Relaxed point defects in ZnGeN2 (Pna21)

Each is one defect in a periodic cell, named by the atoms that it adds and removes. Nearby atoms may have rearranged, and its site needn't be the most stable one. Unless it was free, the lattice is the bulk crystal's, which may come from another functional.

One interstitial Ge atom (Ge17N32Zn16, charge +4), loosely relaxed in r2SCAN+rVV10:
65
Lattice="-5.4332 -6.409 5.1765 5.4332 -6.409 5.1765 -5.4332 6.409 5.1765" pbc="T T T"
N 0.539 -2.32 2.051
Ge -0.427 -0.846 2.644
N -3.068 -2.551 4.502
N -0.337 -0.753 4.499
N -3.136 -5.574 4.6
N 2.315 -5.552 4.622
N -0.367 -4.059 4.589
N -3.215 0.859 4.65
Ge 0.531 -5.602 5.131
Ge -2.104 -4.111 5.108
Ge -4.865 -5.789 5.246
Zn 0.567 -2.376 5.194
Zn -2.219 -0.799 5.222
Ge -4.975 0.816 5.217
Ge -2.296 2.386 5.189
Zn -4.946 3.982 5.215
Ge 3.158 -4.09 5.327
Ge -4.38 -3.045 5.763
N -2.838 -3.863 6.833
N 0.416 -5.571 6.985
N -5.088 -5.743 7.087
N 3.109 -3.931 7.142
N -5.032 0.73 7.068
N -2.337 2.492 7.057
N -2.213 -7.252 7.181
N 0.566 -2.305 7.195
N -2.148 -0.885 7.238
N 0.453 -8.662 7.3
N 3.226 -7.312 7.271
N -4.888 -2.281 7.346
Ge -3.128 -8.799 7.74
Ge -0.445 -7.007 7.662
Zn -5.863 2.425 7.733
Ge 2.258 -8.799 7.782
Zn -3.205 -5.614 7.799
Zn 2.291 -5.635 7.83
Ge -0.374 -0.806 7.786
Ge -5.873 -0.736 7.788
Zn -3.131 0.81 7.775
Zn -5.912 -4.098 7.9
Zn -0.22 -3.957 7.88
Ge -3.056 -2.319 7.935
Zn -0.742 -8.798 9.287
N -2.84 -8.921 9.624
N -0.432 -6.966 9.553
N -5.731 -0.706 9.643
N -0.334 -0.749 9.645
N -8.499 -2.498 9.662
N -3.056 -2.472 9.746
N -3.241 -5.471 9.787
N -0.509 -4.083 9.818
N -5.937 -4.097 9.87
N -0.32 -10.516 10.047
Zn -7.622 -0.852 10.346
Zn -2.317 -7.077 10.429
Ge -4.993 -5.627 10.364
Ge -2.272 -4.01 10.416
Zn -4.979 -2.406 10.383
Zn -2.184 -0.813 10.44
N -5.009 -5.723 12.23
N -2.356 -3.907 12.277
N -2.181 -7.298 12.392
Zn -5.859 -4.07 12.682
Ge -3.104 -8.794 12.99
Zn -3.145 -5.613 12.951

One interstitial Ge atom (Ge17N32Zn16, charge +2), loosely relaxed in r2SCAN+rVV10:
65
Lattice="-5.4332 -6.409 5.1765 5.4332 -6.409 5.1765 -5.4332 6.409 5.1765" pbc="T T T"
N 0.515 -2.324 2.153
Ge -0.462 -0.768 2.627
Zn 0.57 -2.926 4.257
N -0.658 -4.412 4.389
N -3.134 -2.507 4.461
N -0.44 -0.64 4.527
N -3.303 -5.536 4.644
N 2.175 -5.52 4.6
N -3.314 0.976 4.57
Zn -2.491 -0.689 5.019
Ge 0.399 -5.718 5.158
Ge -2.333 -4.052 5.168
Ge 3.133 -4.014 5.201
Zn -5.027 -2.396 5.181
Ge -5.059 0.794 5.169
Ge -2.31 2.427 5.178
Zn -5.002 3.993 5.222
Ge -5.026 -5.552 5.305
Ge -0.71 -2.1 5.981
N 0.345 -5.663 7.023
N -5.028 0.646 7.016
N -2.342 2.479 7.036
N -2.372 -3.953 7.063
N 3.041 -3.88 7.055
N 0.497 -8.695 7.205
N -2.187 -7.242 7.17
N -5.083 -5.661 7.151
N -4.916 -2.328 7.188
N -2.094 -0.943 7.185
N 3.203 -7.281 7.262
N 0.467 -2.181 7.483
Zn -6.007 2.257 7.56
Ge -3.043 -8.772 7.693
Zn 2.225 -5.564 7.734
Ge 2.253 -8.806 7.777
Ge -0.427 -7.184 7.765
Zn -3.193 -5.621 7.821
Zn -5.925 -3.972 7.805
Ge -3.17 -2.426 7.788
Ge -5.86 -0.834 7.774
Zn -3.179 0.815 7.756
Zn -0.487 -4.06 7.864
Ge -0.413 -0.608 8.043
N -3.018 -8.896 9.583
N -0.408 -7.122 9.624
N -3.104 -2.47 9.636
N -5.809 -0.822 9.632
N -8.549 -2.465 9.671
N -0.539 -10.501 9.829
N -3.281 -5.526 9.826
N -5.981 -4.086 9.808
N -0.567 -4.085 9.853
N -0.418 -0.673 9.852
Zn -7.701 -0.775 10.33
Zn -2.304 -7.2 10.377
Ge -5.035 -5.557 10.424
Ge -2.357 -4.002 10.352
Zn -4.994 -2.445 10.378
Zn -2.335 -0.797 10.425
N -2.434 -3.909 12.202
N -5.078 -5.626 12.297
N -2.205 -7.273 12.391
Ge -3.137 -8.768 12.983
Zn -3.181 -5.6 12.981
Zn -5.892 -3.943 12.991

One interstitial Ge atom (Ge17N32Zn16, charge +3, atomic moments summing to 0.8 μB), loosely relaxed in r2SCAN+rVV10:
65
Lattice="-5.4332 -6.409 5.1765 5.4332 -6.409 5.1765 -5.4332 6.409 5.1765" pbc="T T T"
N 0.533 -2.326 2.152
Ge -0.463 -0.787 2.61
Zn 0.61 -2.79 4.285
N -0.621 -4.264 4.508
N -3.12 -2.508 4.468
N -3.303 -5.561 4.631
N 2.181 -5.517 4.586
N -0.43 -0.726 4.554
N -3.333 0.991 4.566
Zn -2.561 -0.677 4.993
Ge 0.414 -5.685 5.175
Ge -2.381 -4.078 5.166
Ge 3.151 -4.019 5.187
Zn -5.036 -2.398 5.185
Ge -5.076 0.808 5.18
Ge -2.313 2.429 5.163
Zn -4.995 3.978 5.225
Ge -5.028 -5.572 5.306
Ge -0.809 -2.08 6.005
N 0.356 -5.668 7.031
N -2.353 -3.921 7.048
N 3.048 -3.893 7.038
N -5.046 0.664 7.033
N -2.331 2.477 7.02
N 0.499 -8.706 7.205
N -2.176 -7.236 7.161
N -5.075 -5.675 7.158
N -4.929 -2.326 7.193
N -2.08 -0.985 7.157
N 3.203 -7.286 7.267
N 0.436 -2.218 7.418
Zn -5.983 2.293 7.61
Ge -3.018 -8.773 7.682
Zn 2.229 -5.564 7.732
Zn -3.199 0.846 7.749
Ge 2.254 -8.816 7.772
Ge -0.417 -7.19 7.766
Zn -3.178 -5.625 7.822
Zn -5.928 -3.981 7.802
Ge -3.196 -2.432 7.808
Ge -5.873 -0.828 7.773
Zn -0.481 -4.087 7.875
Ge -0.406 -0.621 8.046
N -2.965 -8.889 9.569
N -0.39 -7.12 9.626
N -8.558 -2.468 9.639
N -5.815 -0.768 9.63
N -3.118 -2.47 9.65
N -0.518 -10.514 9.825
N -3.283 -5.529 9.825
N -5.981 -4.116 9.803
N -0.419 -0.694 9.849
N -0.58 -4.079 9.853
Zn -7.699 -0.796 10.328
Zn -2.281 -7.193 10.371
Ge -5.033 -5.582 10.429
Ge -2.363 -4.002 10.368
Zn -5.016 -2.433 10.373
Zn -2.344 -0.797 10.426
N -2.413 -3.919 12.223
N -5.079 -5.647 12.296
N -2.214 -7.282 12.381
Ge -3.142 -8.786 12.948
Zn -3.181 -5.614 12.963
Zn -5.885 -3.955 12.984

One interstitial Ge atom (Ge17N32Zn16, charge +1, atomic moments summing to 0.7 μB), loosely relaxed in r2SCAN+rVV10:
65
Lattice="-5.4332 -6.409 5.1765 5.4332 -6.409 5.1765 -5.4332 6.409 5.1765" pbc="T T T"
N 0.522 -2.326 2.168
Ge -0.461 -0.776 2.669
Zn 0.756 -3.261 4.152
N -0.74 -4.56 4.321
N -3.136 -2.483 4.469
N -0.485 -0.551 4.536
N 2.145 -5.482 4.644
N -3.293 0.933 4.592
N -3.301 -5.51 4.666
Ge 0.366 -5.753 5.191
Ge -2.31 -4.005 5.193
Ge 3.171 -4.007 5.23
Zn -5.023 -2.396 5.182
Zn -2.446 -0.733 5.225
Ge -5.049 0.8 5.166
Ge -2.318 2.416 5.17
Zn -5.019 4.01 5.225
Ge -5.024 -5.585 5.29
Ge -0.358 -2.169 5.701
N -5.061 0.666 7.013
N -2.349 2.49 7.024
N -5.102 -5.678 7.141
N 0.344 -5.654 7.05
N -2.385 -3.932 7.083
N 3.04 -3.872 7.079
N 0.481 -8.685 7.223
N -2.187 -7.202 7.152
N -4.929 -2.325 7.188
N 3.21 -7.286 7.254
N -2.241 -0.824 7.288
N 0.458 -2.175 7.445
Zn -6.063 2.266 7.529
Ge -3.019 -8.742 7.665
Ge 2.244 -8.787 7.795
Ge -0.439 -7.172 7.784
Zn -3.213 -5.593 7.813
Zn 2.24 -5.581 7.762
Zn -5.911 -3.973 7.806
Zn -0.501 -4.003 7.832
Ge -3.168 -2.386 7.783
Ge -5.866 -0.827 7.778
Zn -3.223 0.857 7.795
Ge -0.503 -0.648 7.97
N -2.889 -8.903 9.526
N -0.414 -7.114 9.637
N -3.107 -2.468 9.64
N -5.802 -0.865 9.64
N -8.565 -2.467 9.679
N -0.518 -10.517 9.84
N -3.287 -5.523 9.826
N -5.982 -4.058 9.808
N -0.564 -4.079 9.843
N -0.432 -0.682 9.802
Ge -2.36 -3.996 10.343
Zn -7.707 -0.757 10.31
Zn -2.315 -7.196 10.382
Ge -5.041 -5.522 10.438
Zn -4.982 -2.454 10.398
Zn -2.331 -0.791 10.421
N -2.48 -3.899 12.192
N -5.101 -5.637 12.302
N -2.215 -7.263 12.4
Ge -3.153 -8.754 12.992
Zn -3.206 -5.592 13.009
Zn -5.905 -3.949 13.002

N in place of one Zn atom (Ge16N33Zn15, charge +1), loosely relaxed in r2SCAN+rVV10:
64
Lattice="-5.4332 -6.409 5.1765 5.4332 -6.409 5.1765 -5.4332 6.409 5.1765" pbc="T T T"
N 0.515 -2.326 2.041
Ge -0.436 -0.833 2.614
N -0.392 -0.722 4.479
N -3.242 -5.534 4.619
N 2.191 -5.506 4.604
N -0.577 -4.073 4.601
N -3.239 0.914 4.586
N -3.325 -2.487 4.75
Ge 0.414 -5.606 5.122
Ge -5.021 0.868 5.14
Ge -5.025 -5.631 5.19
Ge 3.168 -3.997 5.157
Zn 0.466 -2.41 5.179
Zn -2.251 -0.709 5.226
Ge -2.289 2.42 5.165
Zn -4.959 4.023 5.197
Ge -2.304 -4.085 5.277
N -4.634 -2.365 5.39
N -4.66 -2.286 6.779
N 0.363 -5.696 6.98
N 3.106 -3.909 7.028
N -5.049 0.739 7.011
N -2.351 2.487 7.023
N -5.066 -5.723 7.06
N -2.299 -3.989 7.116
N 0.459 -8.713 7.206
N -2.212 -7.302 7.158
N 0.532 -2.316 7.197
N -2.152 -0.873 7.217
N 3.197 -7.333 7.283
Ge -5.865 -0.772 7.643
Zn 2.238 -5.602 7.737
Ge -3.135 -8.813 7.756
Ge 2.176 -8.803 7.834
Ge -0.456 -7.176 7.772
Zn -3.175 -5.657 7.815
Zn -5.939 -4.107 7.759
Zn -0.397 -4.017 7.792
Ge -3 -2.419 7.765
Ge -0.384 -0.795 7.793
Zn -3.16 0.813 7.767
Zn -5.913 2.418 7.757
N -5.767 -0.747 9.512
N -3.086 -8.902 9.619
N -0.462 -6.935 9.572
N -8.512 -2.481 9.617
N -3.117 -2.477 9.615
N -0.38 -0.744 9.658
N -0.538 -10.603 9.752
N -3.246 -5.51 9.823
N -5.943 -4.08 9.757
N -0.54 -4.012 9.82
Zn -2.247 -7.225 10.323
Zn -7.665 -0.817 10.319
Ge -5.013 -5.603 10.371
Ge -2.316 -3.987 10.386
Zn -4.993 -2.397 10.357
Zn -2.285 -0.791 10.378
N -5.062 -5.681 12.23
N -2.199 -7.308 12.342
N -2.398 -3.884 12.283
Ge -3.134 -8.814 12.934
Zn -3.177 -5.609 12.944
Zn -5.905 -3.999 12.971

N in place of one Zn atom (Ge16N33Zn15, charge +3), loosely relaxed in r2SCAN+rVV10:
64
Lattice="-5.4332 -6.409 5.1765 5.4332 -6.409 5.1765 -5.4332 6.409 5.1765" pbc="T T T"
N 0.52 -2.337 2.013
Ge -0.427 -0.848 2.587
N -0.371 -0.742 4.453
N -3.295 -5.522 4.612
N 2.13 -5.501 4.644
N -0.641 -4.068 4.632
N -3.438 -2.335 4.622
N -3.232 0.931 4.602
Ge -5.088 -5.616 5.172
Ge 0.364 -5.605 5.169
Ge 3.157 -4.013 5.173
Zn 0.437 -2.433 5.202
Zn -2.176 -0.64 5.205
Ge -2.278 2.443 5.193
Zn -4.984 3.989 5.174
Ge -2.392 -4.064 5.25
N -4.573 -1.845 5.272
Ge -4.949 0.895 5.252
N -4.717 -2.014 6.592
N -5.061 -5.738 7.045
N 3.074 -3.899 7.045
N -2.343 2.49 7.043
N 0.481 -8.784 7.136
N 0.337 -5.743 7.06
N -2.37 -3.951 7.077
N -5.053 0.796 7.083
N 3.207 -7.294 7.24
N 0.514 -2.339 7.216
N -2.173 -0.848 7.184
N -2.177 -7.301 7.277
Ge 2.209 -8.767 7.708
Ge -0.397 -7.3 7.737
Zn 2.228 -5.59 7.747
Ge -3.031 -2.382 7.715
Ge -5.923 -0.689 7.696
Ge -3.148 -8.834 7.78
Zn -3.198 -5.637 7.799
Zn -6.041 -4.239 7.794
Zn -0.443 -4.028 7.76
Ge -0.397 -0.811 7.791
Zn -3.144 0.831 7.822
Zn -5.932 2.461 7.798
N -5.813 -0.737 9.548
N -3.107 -8.915 9.638
N -8.518 -2.464 9.649
N -3.136 -2.491 9.565
N -0.407 -0.769 9.652
N -0.561 -10.559 9.771
N -0.013 -7.381 9.804
N -3.223 -5.552 9.812
N -0.569 -4.161 9.774
N -5.947 -4.113 9.754
Zn -5.021 -2.42 10.289
Zn -2.313 -0.784 10.341
Zn -2.364 -7.268 10.378
Ge -5.006 -5.626 10.367
Ge -2.338 -4.01 10.358
Zn -7.709 -0.789 10.367
N -5.067 -5.709 12.218
N -2.388 -3.882 12.254
N -2.223 -7.291 12.351
Zn -3.205 -5.594 12.949
Ge -3.151 -8.81 12.965
Zn -5.906 -4.051 12.993

N in place of one Zn atom (Ge16N33Zn15, charge -1), loosely relaxed in r2SCAN+rVV10:
64
Lattice="-5.4332 -6.409 5.1765 5.4332 -6.409 5.1765 -5.4332 6.409 5.1765" pbc="T T T"
N 0.514 -2.338 2.021
Ge -0.422 -0.82 2.598
N -3.014 -2.464 4.429
N -0.351 -0.716 4.462
N -3.263 -5.519 4.641
N 2.179 -5.531 4.628
N -0.56 -4.127 4.635
N -3.142 0.925 4.588
Ge 0.398 -5.642 5.138
Ge -5.044 -5.595 5.179
Ge -2.356 -3.98 5.179
Ge 3.164 -4.015 5.171
Zn 0.373 -2.457 5.181
Zn -2.281 -0.826 5.183
Ge -4.862 0.965 5.221
Ge -2.219 2.425 5.189
Zn -4.971 4.014 5.183
N 0.381 -5.734 7.032
N 3.087 -3.915 7.043
N -5.02 0.747 7.041
N -2.322 2.485 7.048
N 0.562 -8.761 7.14
N -5.052 -5.726 7.05
N -2.33 -3.934 7.051
N -2.18 -7.321 7.222
N 3.25 -7.306 7.186
N 0.517 -2.339 7.204
N -2.181 -0.895 7.203
N -4.869 -2.384 7.325
Ge -5.843 -0.86 7.566
Ge -0.387 -7.281 7.684
Zn 2.292 -5.623 7.731
Zn -5.859 -4.008 7.702
Zn -0.447 -4.038 7.732
Ge -3.148 -8.836 7.762
Ge 2.319 -8.822 7.791
Zn -3.162 -5.617 7.754
Ge -3.122 -2.414 7.771
Ge -0.415 -0.816 7.775
Zn -3.131 0.787 7.801
Zn -5.897 2.387 7.814
N -5.817 -0.716 9.538
N -3.175 -8.96 9.617
N -0.166 -7.036 9.634
N -3.015 -2.508 9.645
N -0.347 -0.751 9.634
N -0.576 -10.603 9.738
N -8.508 -2.498 9.662
N -3.219 -5.544 9.79
N -5.91 -4.087 9.769
N -0.504 -4.088 9.763
Zn -4.94 -2.374 10.246
Zn -7.671 -0.777 10.307
Zn -2.249 -0.795 10.347
Ge -5.014 -5.598 10.356
Ge -2.27 -4.028 10.371
N -0.616 -7.779 10.536
Zn -2.607 -7.297 10.483
N -5.062 -5.707 12.215
N -2.333 -3.942 12.224
N -2.281 -7.278 12.455
Ge -3.152 -8.836 12.978
Zn -3.194 -5.584 12.993
Zn -5.846 -3.998 12.985

N in place of one Zn atom (Ge16N33Zn15, charge -3), loosely relaxed in r2SCAN+rVV10:
64
Lattice="-5.4332 -6.409 5.1765 5.4332 -6.409 5.1765 -5.4332 6.409 5.1765" pbc="T T T"
N 0.51 -2.34 2.043
Ge -0.434 -0.831 2.622
N -2.927 -2.49 4.425
N -0.366 -0.71 4.484
N 2.214 -5.517 4.636
N -0.538 -4.144 4.626
N -3.107 0.963 4.584
N -3.259 -5.53 4.67
Ge 0.415 -5.676 5.121
Ge -4.877 0.891 5.13
Ge -5.04 -5.595 5.193
Ge -2.321 -4.004 5.187
Ge 3.18 -3.965 5.178
Zn 0.357 -2.457 5.204
Zn -2.33 -0.809 5.183
Ge -2.229 2.45 5.217
Zn -4.986 3.998 5.211
N 0.407 -5.718 7.014
N -4.998 0.736 6.981
N 0.555 -8.762 7.112
N -5.069 -5.739 7.063
N -2.319 -3.947 7.059
N 3.085 -3.904 7.054
N -2.331 2.491 7.075
N 3.243 -7.315 7.2
N 0.488 -2.351 7.229
Ge -5.879 -0.944 7.182
N -2.187 -0.896 7.21
N -2.16 -7.317 7.25
N -4.852 -2.437 7.408
Zn 2.293 -5.615 7.736
Zn -0.45 -4.063 7.747
Zn -5.876 -4.023 7.739
Ge -3.144 -8.821 7.793
Ge 2.291 -8.83 7.804
Ge -0.342 -7.252 7.756
Zn -3.164 -5.626 7.75
Ge -3.12 -2.424 7.788
Ge -0.423 -0.815 7.787
Zn -3.17 0.786 7.805
Zn -5.884 2.336 7.794
N 0.127 -7.115 9.534
N -5.805 -0.711 9.507
N -3.235 -8.971 9.63
N -0.336 -0.754 9.647
N -0.562 -10.603 9.745
N -8.532 -2.488 9.696
N -2.983 -2.492 9.663
N -3.282 -5.48 9.77
N -5.925 -4.069 9.799
N -0.507 -4.083 9.772
Zn -4.941 -2.336 10.206
Zn -7.61 -0.784 10.301
Zn -2.612 -7.218 10.437
Ge -5.039 -5.581 10.373
Ge -2.27 -4.025 10.381
Zn -2.242 -0.78 10.357
N -0.798 -7.661 10.498
N -5.08 -5.698 12.232
N -2.338 -3.952 12.236
N -2.354 -7.291 12.502
Ge -3.172 -8.831 13.003
Zn -3.189 -5.595 13.011
Zn -5.855 -3.972 12.988

N in place of one Zn atom (Ge16N33Zn15, charge -2, atomic moments summing to 0.7 μB), loosely relaxed in r2SCAN+rVV10:
64
Lattice="-5.4332 -6.409 5.1765 5.4332 -6.409 5.1765 -5.4332 6.409 5.1765" pbc="T T T"
N 0.509 -2.336 2.031
Ge -0.429 -0.823 2.611
N -2.974 -2.469 4.425
N -0.354 -0.714 4.475
N 2.193 -5.538 4.631
N -0.555 -4.135 4.628
N -3.118 0.946 4.583
N -3.262 -5.518 4.658
Ge 0.399 -5.662 5.12
Ge -5.042 -5.586 5.188
Ge -2.343 -3.985 5.185
Ge 3.161 -4.005 5.17
Zn 0.363 -2.459 5.193
Zn -2.298 -0.815 5.186
Ge -4.859 0.942 5.181
Ge -2.209 2.435 5.201
Zn -4.969 4.019 5.197
N 0.386 -5.725 7.014
N 3.081 -3.911 7.045
N -5.009 0.751 7.013
N 0.551 -8.751 7.132
N -5.061 -5.733 7.058
N -2.324 -3.943 7.057
N -2.329 2.482 7.058
N -2.177 -7.325 7.22
N 3.245 -7.309 7.195
N 0.502 -2.343 7.218
N -2.186 -0.9 7.209
N -4.862 -2.425 7.387
Ge -5.856 -0.898 7.389
Ge -0.378 -7.256 7.726
Zn 2.284 -5.619 7.729
Zn -5.873 -4.025 7.726
Zn -0.45 -4.048 7.74
Ge -3.148 -8.833 7.77
Ge 2.302 -8.825 7.794
Zn -3.161 -5.627 7.752
Ge -3.124 -2.426 7.784
Ge -0.419 -0.812 7.781
Zn -3.148 0.784 7.801
Zn -5.891 2.368 7.801
N -5.811 -0.713 9.491
N -3.217 -8.987 9.613
N -0.061 -7.011 9.565
N -0.338 -0.744 9.64
N -0.572 -10.591 9.748
N -8.511 -2.498 9.677
N -2.994 -2.508 9.658
N -3.221 -5.539 9.788
N -5.901 -4.084 9.789
N -0.488 -4.067 9.77
Zn -4.939 -2.35 10.226
Zn -7.637 -0.78 10.295
Ge -5.007 -5.596 10.365
Ge -2.258 -4.033 10.375
Zn -2.241 -0.796 10.353
N -0.703 -7.721 10.532
Zn -2.602 -7.308 10.472
N -5.074 -5.698 12.224
N -2.338 -3.947 12.23
N -2.327 -7.28 12.486
Ge -3.162 -8.833 12.99
Zn -3.196 -5.586 13.005
Zn -5.855 -3.981 12.986

N in place of one Ge atom (Ge15N33Zn16, charge -1), loosely relaxed in r2SCAN+rVV10:
64
Lattice="-5.4332 -6.409 5.1765 5.4332 -6.409 5.1765 -5.4332 6.409 5.1765" pbc="T T T"
N 0.51 -2.302 2.019
Ge -0.473 -0.778 2.496
N -0.347 -0.674 4.383
N -3.079 -2.493 4.457
N 2.132 -5.535 4.614
N -0.423 -3.981 4.644
N -3.229 0.88 4.64
Ge -2.255 -4.044 5.131
N -5.319 -5.602 5.223
Ge 0.364 -5.59 5.167
Ge 3.089 -4.071 5.22
Zn -4.969 -2.535 5.17
Zn 0.491 -2.324 5.215
Zn -2.232 -0.812 5.177
Ge -5.01 0.802 5.187
Ge -2.288 2.402 5.191
Zn -4.977 4.124 5.182
N -5.227 -5.678 6.732
N 0.329 -5.697 7.044
N -2.344 -3.903 7.018
N 3.015 -3.925 7.079
N -5.086 0.723 7.051
N -2.332 2.483 7.067
N 0.478 -8.76 7.232
N -2.218 -7.307 7.218
N 3.166 -7.308 7.207
N -4.905 -2.319 7.18
N -2.161 -0.858 7.229
N 0.495 -2.231 7.286
Zn -3.277 -5.597 7.543
Zn -5.912 -4.015 7.692
Ge -3.124 -2.39 7.744
Ge -3.15 -8.816 7.779
Ge 2.268 -8.838 7.772
Ge -0.445 -7.218 7.779
Zn 2.218 -5.619 7.79
Zn -0.467 -3.979 7.752
Ge -5.862 -0.813 7.769
Zn -3.195 0.802 7.774
Zn -5.912 2.416 7.789
Ge -0.4 -0.679 7.872
N -3.03 -8.915 9.643
N -0.341 -7.158 9.646
N -3.067 -2.486 9.61
N -5.733 -0.761 9.624
N -3.247 -5.51 9.684
N -5.957 -4.087 9.743
N -8.523 -2.491 9.655
N -8.276 0.84 9.658
N -0.493 -4.066 9.786
N -0.438 -0.456 9.806
N -0.532 -10.795 9.931
Zn -2.256 -7.188 10.322
Ge -4.998 -5.583 10.326
Ge -2.285 -4.011 10.31
Zn -4.963 -2.425 10.365
Zn -7.682 -0.803 10.364
Zn -2.341 -0.784 10.37
N -5.033 -5.652 12.198
N -2.348 -3.903 12.167
N -2.184 -7.326 12.331
Ge -3.148 -8.783 12.97
Zn -3.133 -5.602 12.967
Zn -5.87 -4.054 13.05

N in place of one Ge atom (Ge15N33Zn16, charge -3), loosely relaxed in r2SCAN+rVV10:
64
Lattice="-5.4332 -6.409 5.1765 5.4332 -6.409 5.1765 -5.4332 6.409 5.1765" pbc="T T T"
N 0.513 -2.252 1.981
Ge -0.438 -0.764 2.652
N -3.104 -2.513 4.452
N -0.466 -0.859 4.544
N 2.131 -5.537 4.608
N -0.452 -4.043 4.614
N -3.236 0.895 4.614
Ge -2.289 -4.076 5.109
Ge 3.118 -4.053 5.14
Zn -4.997 -2.635 5.129
Zn -5.01 4.252 5.132
Ge 0.377 -5.605 5.166
Zn 0.476 -2.408 5.243
Zn -2.308 -0.83 5.209
Ge -5.01 0.813 5.169
Ge -2.313 2.426 5.197
N 0.35 -5.696 7.046
N -2.308 -3.9 6.997
N 3.051 -3.92 7.019
N -5.087 0.729 7.034
N -4.9 -2.308 7.15
N -2.388 2.492 7.062
N 0.529 -8.738 7.208
N -2.162 -7.32 7.18
N 3.227 -7.28 7.194
N -2.205 -0.872 7.208
N 0.516 -2.284 7.252
Zn -3.095 -5.605 7.685
Zn -5.926 -3.961 7.713
Ge -3.122 -2.409 7.738
Ge -0.382 -0.667 7.727
Ge -3.158 -8.787 7.762
Ge 2.307 -8.804 7.774
Ge -0.408 -7.231 7.775
Zn 2.263 -5.603 7.759
Zn -0.451 -3.977 7.765
Ge -5.853 -0.81 7.757
Zn -3.187 0.791 7.773
Zn -5.874 2.446 7.769
N -4.989 -5.606 7.926
N -3.077 -8.88 9.622
N -0.314 -7.171 9.64
N -8.551 -2.476 9.639
N -3.079 -2.515 9.608
N -5.75 -0.753 9.614
N -0.504 -0.451 9.603
N -8.425 0.849 9.642
N -0.576 -10.779 9.732
N -3.1 -5.536 9.812
N -6.008 -4 9.812
N -0.468 -4.035 9.796
Ge -5.002 -5.617 10.002
Zn -7.717 -0.766 10.324
Zn -2.3 -0.781 10.347
N -0.194 -12.059 10.391
Zn -2.229 -7.22 10.355
Ge -2.255 -4.006 10.353
Zn -4.961 -2.419 10.362
N -5.033 -5.663 11.999
N -2.312 -3.875 12.205
N -2.177 -7.329 12.354
Zn -3.22 -5.586 12.917
Zn -5.853 -4.091 12.9
Ge -3.142 -8.799 12.951

N in place of one Ge atom (Ge15N33Zn16, charge -2, atomic moments summing to 0.8 μB), loosely relaxed in r2SCAN+rVV10:
64
Lattice="-5.4332 -6.409 5.1765 5.4332 -6.409 5.1765 -5.4332 6.409 5.1765" pbc="T T T"
N 0.52 -2.266 1.995
Ge -0.431 -0.794 2.685
N -3.121 -5.544 4.525
N -3.105 -2.512 4.453
N 2.148 -5.549 4.615
N -0.466 -4.059 4.618
N -0.455 -0.867 4.569
N -3.235 0.898 4.611
Ge -2.301 -4.077 5.119
Zn -4.994 -2.599 5.134
Zn -4.999 4.211 5.147
Ge 0.384 -5.611 5.175
Ge 3.108 -4.056 5.151
Zn -2.317 -0.825 5.204
Ge -5.009 0.814 5.172
Ge -2.31 2.428 5.19
Zn 0.48 -2.427 5.25
N -2.308 -3.9 7.004
N 3.055 -3.914 7.017
N -5.085 0.728 7.036
N 0.359 -5.693 7.051
N -2.387 2.488 7.055
N 0.532 -8.733 7.209
N -2.162 -7.319 7.182
N 3.244 -7.283 7.193
N -4.904 -2.31 7.155
N -2.22 -0.869 7.213
N 0.513 -2.272 7.271
Zn -3.101 -5.606 7.689
Zn -5.922 -3.957 7.727
Ge -3.127 -2.414 7.741
Ge -0.406 -0.666 7.67
Ge -3.145 -8.792 7.758
Ge 2.308 -8.805 7.775
Ge -0.408 -7.226 7.777
Zn 2.267 -5.606 7.764
Zn -0.453 -3.979 7.771
Ge -5.854 -0.807 7.758
Zn -3.196 0.8 7.771
Zn -5.875 2.436 7.772
N -5.008 -5.621 7.896
N -3.051 -8.903 9.625
N -0.32 -7.168 9.643
N -8.546 -2.47 9.64
N -3.063 -2.501 9.615
N -5.765 -0.744 9.618
N -0.436 -0.435 9.57
N -0.577 -10.785 9.683
N -3.108 -5.531 9.802
N -5.999 -3.999 9.814
N -0.471 -4.033 9.803
Ge -5.001 -5.616 10
N -0.152 -12.048 10.284
Zn -7.728 -0.747 10.323
Zn -2.232 -7.213 10.36
Ge -2.257 -4.01 10.362
Zn -4.961 -2.409 10.361
Zn -2.281 -0.802 10.351
N -5.026 -5.664 11.999
N -2.318 -3.885 12.216
N -2.182 -7.312 12.363
Zn -5.859 -4.075 12.842
Zn -3.221 -5.584 12.939
Ge -3.137 -8.789 12.956

Zn in place of one N atom (Ge16N31Zn17, charge +3), loosely relaxed in r2SCAN+rVV10:
64
Lattice="-5.4332 -6.409 5.1765 5.4332 -6.409 5.1765 -5.4332 6.409 5.1765" pbc="T T T"
N 0.551 -2.335 2.027
Ge -0.38 -0.857 2.619
N -2.97 -2.462 4.407
N -0.351 -0.702 4.479
N -3.22 -5.501 4.623
N 2.23 -5.501 4.627
N -0.497 -4.079 4.606
N -3.227 0.912 4.631
Ge -4.972 -5.618 5.211
Ge 0.456 -5.564 5.176
Ge -2.261 -3.999 5.17
Ge 3.119 -3.981 5.186
Zn 0.463 -2.393 5.195
Zn -2.24 -0.769 5.192
Ge -5.006 0.838 5.174
Zn -4.978 4.019 5.188
Ge -2.324 2.425 5.261
Zn -5.406 -2.858 6.66
N 0.385 -5.633 7.034
N -2.35 -3.914 7.039
N -5.043 0.725 7.046
N -5.039 -5.708 7.08
N 3.13 -3.857 7.067
N -2.335 2.5 7.115
N -2.211 -7.273 7.196
N 3.286 -7.246 7.19
N 0.525 -2.301 7.215
N -2.2 -0.874 7.209
N 0.546 -8.686 7.281
Ge 2.394 -8.781 7.701
Ge -0.454 -7.124 7.716
Ge -3.123 -8.789 7.801
Zn -3.155 -5.593 7.797
Zn 2.226 -5.627 7.787
Zn -0.439 -3.969 7.781
Ge -3.075 -2.395 7.792
Ge -0.415 -0.802 7.801
Ge -5.921 -0.67 7.834
Zn -3.16 0.806 7.786
Zn -5.87 2.424 7.773
Zn -6.215 -4.537 8.081
Zn 0.542 -8.745 9.608
N -0.396 -7.056 9.602
N -3.097 -2.472 9.643
N -3.068 -8.868 9.662
N -8.505 -2.469 9.674
N -5.777 -0.703 9.666
N -0.363 -0.687 9.656
N -3.232 -5.509 9.804
N -0.514 -4.065 9.787
N -5.957 -4.098 9.915
N -0.463 -10.419 9.977
Ge -2.283 -4.009 10.346
Zn -2.264 -7.181 10.359
Ge -4.973 -5.628 10.42
Zn -4.974 -2.401 10.382
Zn -7.701 -0.782 10.37
Zn -2.246 -0.779 10.351
N -2.321 -3.922 12.203
N -5.051 -5.696 12.278
N -2.213 -7.286 12.386
Zn -5.881 -4.01 12.905
Ge -3.158 -8.783 13.002
Zn -3.17 -5.563 12.968
